Relaxed surfaces of BaRuO3 (R-3m)

Miller indices refer to the conventional cell with roughly a = 5.8 Å, c = 21.7 Å. A slab's termination, or an adsorbate's site, needn't be the most stable one. Unless it was free, the lattice is the bulk crystal's, which may come from another functional.

A (11-23) slab (12 Ba, 36 O and 12 Ru atoms, net moment 8 μB), relaxed in r2SCAN with the first 24 atoms held:
60
Lattice="7.9104 0 0 2.0825 9.8026 0 0 0 27.2156" pbc="T T F"
O 5.429 6.574 11.498
O 2.482 6.429 11.778
Ba 1.563 1.402 11.861
O 6.869 2.822 12.272
Ru 3.955 7.724 12.272
O 7.91 7.724 12.272
Ba 4.265 4.243 12.683
O 5.429 9.019 12.766
O 2.482 8.873 13.046
O 1.399 3.953 13.243
Ru 6.243 7.242 13.202
Ba 5.828 0.496 13.608
O 6.869 5.397 13.608
Ru 7.496 3.553 14.014
O 4.429 6.841 13.973
O 3.346 1.921 14.17
O 0.399 1.776 14.449
Ba 1.563 6.551 14.533
Ru 1.873 3.07 14.943
O 5.828 3.07 14.943
O 6.869 7.972 14.943
O 3.346 4.365 15.438
Ba 4.265 9.392 15.354
O 8.31 4.22 15.717
O 3.392 3.728 7.965
Ba 0.044 0.035 8.544
O 2.561 1.34 8.494
O 5.613 1.164 8.79
Ru 1.818 3.017 8.945
Ru 4.236 2.484 9.098
Ba 3.649 5.974 9.469
O 8.007 2.473 9.614
O 8.878 7.642 9.589
O 5.43 3.902 9.992
Ba 6.462 8.986 10.255
O 2.15 4.132 10.352
O 3.511 8.637 10.428
Ru 6.224 2.101 10.487
O 6.916 0.294 11.006
Ba 7.794 5.182 11.034
O 4.332 1.73 11.054
Ru 9.603 8.204 11.316
Ru 4.184 2.577 15.91
O 9.282 9.059 15.964
O 4.87 0.745 16.181
Ba 5.958 5.634 16.282
O 2.337 2.255 16.664
Ru 7.431 8.712 16.696
O 3.301 7.027 16.815
Ba 7.266 1.727 17.139
O 8.255 6.95 17.152
O 5.73 8.333 17.427
O 4.954 3.289 17.47
Ru 1.819 8.143 17.729
Ba 2.786 4.643 18.116
O 3.238 9.411 18.058
Ru 4.18 7.636 18.409
O 8.337 9.295 18.356
O 4.983 6.092 18.857
O 2.425 7.112 19.238
